Relaxed structures: Pm-3m ScPt(110) on I4/mmm Ba2SnO4(001)

8 cells of ScPt(110) on 7 of Ba2SnO4(001), with [1-1-1] along [1-10]; the film is strained by +3.8% and −4.9% in the plane and +1.4% along its normal. The learned potential PET-MAD placed the film on the substrate, for up to three pairs of terminations. DFT then relaxed up to 6 Å on each side of the interface, with the rest of the substrate held and the rest of the film rigid, and the same atoms of each slab alone.

The interface (42 Ba, 84 O, 40 Pt, 40 Sc and 21 Sn atoms), relaxed in r2SCAN+rVV10:
227
Lattice="4.1438 4.1438 0 -16.5752 12.4314 0 0 0 43.2" pbc="T T F"
O -0.004 0.004 6.853
O -4.148 4.147 6.853
O -0.004 4.147 6.853
O -8.292 8.291 6.853
O -4.148 8.291 6.853
O -12.436 12.435 6.853
O -8.292 12.435 6.853
Ba -2.071 2.072 6.951
Ba 2.072 2.072 6.951
Ba -6.215 6.216 6.951
Ba -2.071 6.216 6.951
Ba -10.359 10.36 6.951
Ba -6.215 10.36 6.951
Ba -10.359 14.504 6.951
O -0.002 2.074 8.895
Sn -4.147 4.145 8.892
O -2.075 4.144 8.895
Sn -0.004 4.145 8.892
O 2.069 4.144 8.895
Sn 4.14 4.145 8.892
O -8.29 6.217 8.895
O -4.146 6.217 8.895
O -0.002 6.217 8.895
O -10.362 8.288 8.895
Sn -8.291 8.289 8.892
O -6.219 8.288 8.895
Sn -4.147 8.289 8.892
O -2.075 8.288 8.895
O -12.433 10.361 8.895
O -8.29 10.361 8.895
O -14.506 12.432 8.895
Sn -12.435 12.432 8.892
O -10.362 12.432 8.895
Sn -8.291 12.432 8.892
O -12.433 14.505 8.895
Ba -2.076 2.071 10.837
Ba 2.067 2.071 10.837
Ba -6.22 6.215 10.837
Ba -2.076 6.215 10.837
Ba -10.364 10.359 10.837
Ba -6.22 10.359 10.837
Ba -10.364 14.503 10.837
O -0.001 0.005 10.961
O -4.145 4.149 10.961
O -0.001 4.149 10.961
O -8.288 8.293 10.961
O -4.145 8.293 10.961
O -12.432 12.436 10.961
O -8.288 12.436 10.961
O -2.072 2.072 13.458
O 2.072 2.072 13.458
O -6.216 6.216 13.458
O -2.072 6.216 13.458
O -10.36 10.359 13.458
O -6.216 10.36 13.458
O -10.36 14.503 13.458
Ba 0 0 13.582
Ba -4.144 4.144 13.582
Ba 0 4.144 13.582
Ba -8.288 8.288 13.582
Ba -4.144 8.288 13.582
Ba -12.431 12.431 13.582
Ba -8.288 12.431 13.582
Sn -2.072 2.072 15.529
O 0 2.072 15.529
Sn 2.072 2.072 15.529
O -2.072 4.144 15.529
O 2.072 4.144 15.529
O -8.288 6.216 15.529
Sn -6.216 6.216 15.529
O -4.144 6.216 15.529
Sn -2.072 6.216 15.529
O 0 6.216 15.529
O -10.359 8.288 15.529
O -6.216 8.288 15.529
O -2.072 8.288 15.529
O -12.431 10.36 15.529
Sn -10.36 10.359 15.529
O -8.288 10.36 15.529
Sn -6.216 10.36 15.529
O -14.503 12.431 15.529
O -10.359 12.431 15.529
O -12.431 14.503 15.529
Sn -10.36 14.503 15.529
Ba 0 0 17.475
Ba -4.144 4.144 17.475
Ba 0 4.144 17.475
Ba -8.288 8.288 17.475
Ba -4.144 8.288 17.475
Ba -12.431 12.431 17.475
Ba -8.288 12.431 17.475
O -2.072 2.072 17.6
O 2.072 2.072 17.6
O -6.216 6.216 17.6
O -2.072 6.216 17.6
O -10.36 10.359 17.6
O -6.216 10.36 17.6
O -10.36 14.503 17.6
O -3.997 8.174 19.961
O -8.442 8.375 19.969
O -4.024 4.119 20.077
Ba -6.138 6.178 20.134
Ba -6.311 10.383 20.141
O -8.412 12.467 20.127
O 0.075 4.16 20.188
Ba -1.978 6.223 20.197
Ba -10.464 10.355 20.242
Ba -2.007 2.078 20.275
O -16.507 12.401 20.311
O -12.553 12.411 20.316
Ba -14.488 14.479 20.385
Ba -10.401 14.49 20.363
O -4.147 10.337 21.808
O -6.219 8.264 21.889
Sn -8.314 8.221 21.977
Sn -4.121 8.308 21.967
Sn -4.08 4.232 22.144
O -4.082 6.246 22.071
O -10.439 8.171 22.114
O -1.985 8.377 22.113
O -8.351 10.294 22.083
O -2.022 4.224 22.194
O 0.047 6.315 22.235
Sn -8.339 12.32 22.212
Sn 0.016 4.24 22.282
O 2.062 4.17 22.314
O -10.384 12.371 22.278
O 0.036 2.128 22.365
Sn 4.123 4.145 22.42
O -12.474 10.248 22.366
Sn -12.431 12.341 22.426
O -12.462 14.461 22.513
O -14.516 12.387 22.608
O -4.176 8.386 23.949
Ba -6.28 6.357 24.024
O -8.24 8.102 23.962
Ba -6.155 10.108 24.002
Ba -2.094 2.274 24.104
Ba -2.16 6.577 24.092
Ba -10.237 9.95 24.117
Ba 1.99 2.122 24.316
O -4.008 4.399 24.335
Ba -10.313 14.327 24.296
O -8.298 12.034 24.435
O -0.085 4.459 24.469
O 3.8 4.305 24.61
O -12.112 12.12 24.598
Sc -3.806 4.539 26.372
Sc -0.21 4.717 26.525
Sc -8.296 11.74 26.484
Sc 3.262 4.438 26.621
Sc -11.679 11.907 26.607
Pt -1.828 7.279 27.074
Pt -4.506 8.145 27.099
Pt -2.176 2.609 27.183
Pt -7.378 8.777 27.154
Pt -10.327 9.427 27.176
Pt 1.022 2.445 27.303
Sc -5.304 10.874 27.261
Pt -9.518 13.971 27.272
Pt -12.507 14.394 27.339
Sc -6.405 6.013 27.383
Sc -14.58 12.36 27.374
Pt -2.214 5.056 28.852
Sc 0.108 7.057 29.156
Sc -11.972 9.524 29.309
Pt -9.888 11.618 29.308
Sc -0.697 2.876 29.371
Pt 1.495 4.785 29.418
Sc -2.914 7.705 29.386
Sc -5.861 8.422 29.363
Sc -8.868 9.088 29.363
Pt -6.846 11.11 29.414
Pt -12.955 12.091 29.434
Pt -16.191 12.65 29.439
Pt -4.95 5.607 29.497
Pt -7.963 6.358 29.48
Sc -10.981 14.116 29.481
Sc -14.082 14.714 29.472
Pt 0.898 2.443 31.718
Pt -2.21 2.961 31.718
Sc 2.97 4.515 31.718
Sc -0.138 5.033 31.718
Sc -3.246 5.551 31.718
Sc -6.354 6.069 31.718
Pt -1.174 7.623 31.718
Pt -4.282 8.141 31.718
Pt -7.39 8.659 31.718
Pt -10.498 9.177 31.718
Sc -5.318 10.731 31.718
Sc -8.426 11.249 31.718
Sc -11.534 11.767 31.718
Sc -14.642 12.285 31.718
Pt -9.462 13.838 31.718
Pt -12.57 14.357 31.718
Sc -0.66 2.677 34.037
Sc -3.767 3.195 34.037
Sc -2.731 7.857 34.037
Sc -5.839 8.375 34.037
Sc -8.947 8.893 34.037
Sc -12.055 9.411 34.037
Sc -11.019 14.072 34.037
Sc -14.127 14.591 34.037
Pt 1.407 4.745 34.098
Pt -1.701 5.263 34.098
Pt -4.808 5.781 34.098
Pt -7.916 6.299 34.098
Pt -6.88 10.961 34.098
Pt -9.988 11.479 34.098
Pt -13.096 11.997 34.098
Pt -16.204 12.515 34.098
Pt 0.893 2.415 36.182
Pt -2.215 2.933 36.182
Pt -1.179 7.595 36.182
Pt -4.287 8.113 36.182
Pt -7.394 8.631 36.182
Pt -10.502 9.149 36.182
Pt -9.466 13.81 36.182
Pt -12.574 14.328 36.182
Sc 2.968 4.49 36.385
Sc -0.14 5.008 36.385
Sc -3.248 5.526 36.385
Sc -6.356 6.044 36.385
Sc -5.32 10.706 36.385
Sc -8.428 11.224 36.385
Sc -11.536 11.742 36.385
Sc -14.643 12.26 36.385

The strained slab of Pm-3m ScPt(110) alone (40 Pt and 40 Sc atoms), relaxed in r2SCAN+rVV10:
80
Lattice="4.1438 4.1438 0 -16.5752 12.4314 0 0 0 22.4" pbc="T T F"
Sc 2.929 4.41 6.538
Sc -0.176 4.935 6.536
Sc -3.284 5.449 6.533
Sc -6.392 5.966 6.538
Sc -5.36 10.621 6.531
Sc -8.467 11.146 6.537
Sc -11.577 11.657 6.539
Sc -14.681 12.185 6.533
Pt 0.856 2.336 6.737
Pt -2.252 2.852 6.74
Pt -1.216 7.515 6.738
Pt -4.321 8.034 6.739
Pt -7.432 8.551 6.738
Pt -10.539 9.067 6.74
Pt -9.507 13.727 6.74
Pt -12.61 14.249 6.741
Pt 1.363 4.657 8.822
Pt -1.746 5.173 8.819
Pt -4.844 5.699 8.822
Pt -7.966 6.204 8.82
Pt -6.925 10.872 8.817
Pt -10.033 11.387 8.827
Pt -13.142 11.905 8.821
Pt -16.248 12.425 8.821
Sc -0.689 2.604 8.883
Sc -3.8 3.124 8.885
Sc -2.761 7.783 8.885
Sc -5.871 8.299 8.883
Sc -8.98 8.815 8.883
Sc -12.087 9.333 8.885
Sc -11.052 13.998 8.886
Sc -14.158 14.518 8.882
Pt 0.873 2.437 11.202
Pt -2.235 2.955 11.202
Sc 2.945 4.509 11.202
Sc -0.163 5.027 11.202
Sc -3.271 5.545 11.202
Sc -6.379 6.063 11.202
Pt -1.199 7.617 11.202
Pt -4.307 8.135 11.202
Pt -7.415 8.653 11.202
Pt -10.522 9.171 11.202
Sc -5.343 10.725 11.202
Sc -8.45 11.242 11.202
Sc -11.558 11.761 11.202
Sc -14.666 12.278 11.202
Pt -9.486 13.832 11.202
Pt -12.594 14.35 11.202
Sc -0.684 2.671 13.522
Sc -3.792 3.189 13.522
Sc -2.756 7.851 13.522
Sc -5.864 8.369 13.522
Sc -8.972 8.887 13.522
Sc -12.08 9.405 13.522
Sc -11.044 14.066 13.522
Sc -14.152 14.584 13.522
Pt 1.383 4.739 13.582
Pt -1.725 5.257 13.582
Pt -4.833 5.775 13.582
Pt -7.941 6.293 13.582
Pt -6.905 10.955 13.582
Pt -10.013 11.473 13.582
Pt -13.121 11.991 13.582
Pt -16.229 12.509 13.582
Pt 0.868 2.409 15.666
Pt -2.24 2.927 15.666
Pt -1.204 7.588 15.666
Pt -4.311 8.107 15.666
Pt -7.419 8.624 15.666
Pt -10.527 9.142 15.666
Pt -9.491 13.804 15.666
Pt -12.599 14.322 15.666
Sc 2.943 4.484 15.869
Sc -0.165 5.002 15.869
Sc -3.273 5.52 15.869
Sc -6.38 6.038 15.869
Sc -5.345 10.7 15.869
Sc -8.452 11.218 15.869
Sc -11.56 11.736 15.869
Sc -14.668 12.254 15.869
